Relaxed structures from a DFT study of CH2 adsorbed on Mo(111)

They can include metastable forms and reference structures, such as a clean host or a free molecule. Learned potentials proposed many of the starting structures, and made any amorphous part.

A slab (CH2Mo84), relaxed in rev-vdW-DF2 with the first 42 atoms held:
87
Lattice="11.7814 0 0 -5.8907 10.203 0 0 0 25" pbc="T T F"
Mo 9.257 0.486 6
Mo 1.683 1.943 6
Mo 5.891 3.401 6
Mo -1.683 4.859 6
Mo 2.525 6.316 6
Mo 6.732 7.774 6
Mo -0.841 9.231 6
Mo 6.732 0.972 6.909
Mo -0.841 2.429 6.909
Mo 3.366 3.887 6.909
Mo 7.574 5.344 6.909
Mo 0 6.802 6.909
Mo 4.208 8.26 6.909
Mo -3.366 9.717 6.909
Mo 0 0 7.818
Mo 4.208 1.458 7.818
Mo 8.415 2.915 7.818
Mo 0.842 4.373 7.818
Mo 5.049 5.83 7.818
Mo -2.525 7.288 7.818
Mo 1.683 8.745 7.818
Mo 9.257 0.486 8.727
Mo 1.683 1.943 8.727
Mo 5.891 3.401 8.727
Mo -1.683 4.859 8.727
Mo 2.525 6.316 8.727
Mo 6.732 7.774 8.727
Mo -0.841 9.231 8.727
Mo 6.732 0.972 9.636
Mo -0.841 2.429 9.636
Mo 3.366 3.887 9.636
Mo 7.574 5.344 9.636
Mo 0 6.802 9.636
Mo 4.208 8.26 9.636
Mo -3.366 9.717 9.636
Mo 0 0 10.545
Mo 4.208 1.458 10.545
Mo 8.415 2.915 10.545
Mo 0.842 4.373 10.545
Mo 5.049 5.83 10.545
Mo -2.525 7.288 10.545
Mo 1.683 8.745 10.545
Mo 9.256 0.486 11.468
Mo 1.68 1.944 11.459
Mo 5.889 3.398 11.471
Mo -1.685 4.855 11.464
Mo 2.529 6.321 11.467
Mo 6.731 7.773 11.464
Mo -0.838 9.231 11.463
Mo 6.723 0.969 12.413
Mo -0.851 2.416 12.391
Mo 3.372 3.88 12.392
Mo 7.57 5.336 12.398
Mo 0 6.799 12.396
Mo 4.213 8.261 12.415
Mo -3.363 9.701 12.355
Mo 4.191 1.437 13.306
Mo 8.409 2.906 13.298
Mo 0.835 4.381 13.285
Mo 5.035 5.831 13.298
Mo -2.53 7.288 13.288
Mo 1.687 8.751 13.303
Mo -5.879 10.195 13.308
Mo 1.667 1.958 14.171
Mo 9.25 0.476 14.284
Mo 5.876 3.388 14.286
Mo -1.696 4.855 14.278
Mo 2.52 6.325 14.283
Mo 6.714 7.776 14.269
Mo -0.841 9.242 14.269
Mo 6.698 0.982 15.049
Mo -0.83 2.405 15.014
Mo 3.352 3.854 15.016
Mo 7.556 5.342 15.017
Mo -0.007 6.808 15.017
Mo -3.366 9.688 15.04
Mo 4.226 8.282 15.054
Mo 8.406 2.904 15.743
Mo 0.82 4.379 15.728
Mo 5.04 5.814 15.742
Mo -2.505 7.212 15.748
Mo 1.686 8.736 15.748
Mo 0.131 0.059 15.823
Mo 4.048 1.42 15.822
C 2.19 0.445 16.941
H 1.829 1.457 17.221
H -3.497 10.058 17.854

A slab (CH2Mo84), relaxed in rev-vdW-DF2 with the first 42 atoms held:
87
Lattice="11.7814 0 0 -5.8907 10.203 0 0 0 25" pbc="T T F"
Mo 9.257 0.486 6
Mo 1.683 1.943 6
Mo 5.891 3.401 6
Mo -1.683 4.859 6
Mo 2.525 6.316 6
Mo 6.732 7.774 6
Mo -0.841 9.231 6
Mo 6.732 0.972 6.909
Mo -0.841 2.429 6.909
Mo 3.366 3.887 6.909
Mo 7.574 5.344 6.909
Mo 0 6.802 6.909
Mo 4.208 8.26 6.909
Mo -3.366 9.717 6.909
Mo 0 0 7.818
Mo 4.208 1.458 7.818
Mo 8.415 2.915 7.818
Mo 0.842 4.373 7.818
Mo 5.049 5.83 7.818
Mo -2.525 7.288 7.818
Mo 1.683 8.745 7.818
Mo 9.257 0.486 8.727
Mo 1.683 1.943 8.727
Mo 5.891 3.401 8.727
Mo -1.683 4.859 8.727
Mo 2.525 6.316 8.727
Mo 6.732 7.774 8.727
Mo -0.841 9.231 8.727
Mo 6.732 0.972 9.636
Mo -0.841 2.429 9.636
Mo 3.366 3.887 9.636
Mo 7.574 5.344 9.636
Mo 0 6.802 9.636
Mo 4.208 8.26 9.636
Mo -3.366 9.717 9.636
Mo 0 0 10.545
Mo 4.208 1.458 10.545
Mo 8.415 2.915 10.545
Mo 0.842 4.373 10.545
Mo 5.049 5.83 10.545
Mo -2.525 7.288 10.545
Mo 1.683 8.745 10.545
Mo 9.26 0.489 11.468
Mo 1.676 1.94 11.463
Mo 5.898 3.4 11.464
Mo -1.686 4.854 11.466
Mo 2.528 6.32 11.456
Mo 6.729 7.777 11.47
Mo -0.844 9.232 11.459
Mo 6.739 0.966 12.403
Mo -0.845 2.423 12.393
Mo 3.368 3.878 12.391
Mo 7.569 5.337 12.402
Mo -0.008 6.796 12.39
Mo 4.206 8.266 12.403
Mo -3.372 9.712 12.402
Mo 11.761 0.011 13.303
Mo 4.203 1.454 13.285
Mo 8.429 2.902 13.3
Mo 0.847 4.383 13.278
Mo 5.05 5.827 13.285
Mo -2.541 7.29 13.29
Mo 1.676 8.742 13.29
Mo 1.691 1.92 14.278
Mo 5.898 3.4 14.29
Mo -1.715 4.866 14.287
Mo 2.522 6.309 14.264
Mo 6.725 7.789 14.303
Mo -0.859 9.225 14.275
Mo 9.247 0.482 14.366
Mo 6.667 0.953 15.024
Mo 3.365 3.876 15.008
Mo 7.552 5.339 15.034
Mo -0.014 6.803 15.007
Mo 4.195 8.195 15.023
Mo -3.378 9.704 15.037
Mo -0.745 2.545 15.057
Mo -2.537 7.292 15.745
Mo 1.647 8.71 15.736
Mo 4.199 1.461 15.75
Mo 8.388 2.868 15.761
Mo 0.879 4.417 15.752
Mo 5.045 5.815 15.751
Mo 5.837 10.184 15.764
C 9.918 1.266 16.391
H 10.368 0.532 17.165
H 9.126 1.614 17.164

A slab (CH2Mo84), relaxed in rev-vdW-DF2 with the first 42 atoms held:
87
Lattice="11.7814 0 0 -5.8907 10.203 0 0 0 25" pbc="T T F"
Mo 9.257 0.486 6
Mo 1.683 1.943 6
Mo 5.891 3.401 6
Mo -1.683 4.859 6
Mo 2.525 6.316 6
Mo 6.732 7.774 6
Mo -0.841 9.231 6
Mo 6.732 0.972 6.909
Mo -0.841 2.429 6.909
Mo 3.366 3.887 6.909
Mo 7.574 5.344 6.909
Mo 0 6.802 6.909
Mo 4.208 8.26 6.909
Mo -3.366 9.717 6.909
Mo 0 0 7.818
Mo 4.208 1.458 7.818
Mo 8.415 2.915 7.818
Mo 0.842 4.373 7.818
Mo 5.049 5.83 7.818
Mo -2.525 7.288 7.818
Mo 1.683 8.745 7.818
Mo 9.257 0.486 8.727
Mo 1.683 1.943 8.727
Mo 5.891 3.401 8.727
Mo -1.683 4.859 8.727
Mo 2.525 6.316 8.727
Mo 6.732 7.774 8.727
Mo -0.841 9.231 8.727
Mo 6.732 0.972 9.636
Mo -0.841 2.429 9.636
Mo 3.366 3.887 9.636
Mo 7.574 5.344 9.636
Mo 0 6.802 9.636
Mo 4.208 8.26 9.636
Mo -3.366 9.717 9.636
Mo 0 0 10.545
Mo 4.208 1.458 10.545
Mo 8.415 2.915 10.545
Mo 0.842 4.373 10.545
Mo 5.049 5.83 10.545
Mo -2.525 7.288 10.545
Mo 1.683 8.745 10.545
Mo 9.254 0.49 11.469
Mo 1.681 1.944 11.459
Mo 5.894 3.405 11.467
Mo -1.69 4.855 11.463
Mo 2.532 6.315 11.464
Mo 6.729 7.769 11.466
Mo -0.839 9.235 11.456
Mo 6.73 0.979 12.403
Mo -0.847 2.424 12.402
Mo 3.373 3.881 12.404
Mo 7.571 5.338 12.394
Mo 0.002 6.793 12.391
Mo 4.203 8.253 12.402
Mo -3.374 9.711 12.39
Mo 11.765 0.002 13.291
Mo 4.201 1.454 13.29
Mo 8.395 2.927 13.304
Mo 0.837 4.369 13.285
Mo 5.063 5.818 13.299
Mo -2.519 7.299 13.279
Mo 1.684 8.742 13.285
Mo 9.251 0.501 14.303
Mo 1.667 1.937 14.275
Mo -1.674 4.836 14.278
Mo 2.532 6.315 14.29
Mo 6.7 7.781 14.287
Mo -0.844 9.224 14.263
Mo 5.88 3.397 14.363
Mo 6.72 0.908 15.022
Mo -0.853 2.416 15.037
Mo 3.302 3.867 15.025
Mo 0 6.791 15.008
Mo 4.185 8.255 15.033
Mo -3.378 9.719 15.007
Mo 7.67 5.459 15.057
Mo 11.77 0.004 15.745
Mo 4.174 1.422 15.737
Mo 8.362 2.898 15.764
Mo 0.833 4.376 15.75
Mo 5.024 5.784 15.76
Mo -2.487 7.332 15.752
Mo 1.679 8.73 15.751
C 6.55 4.18 16.391
H 6.982 3.424 17.154
H 5.772 4.54 17.171
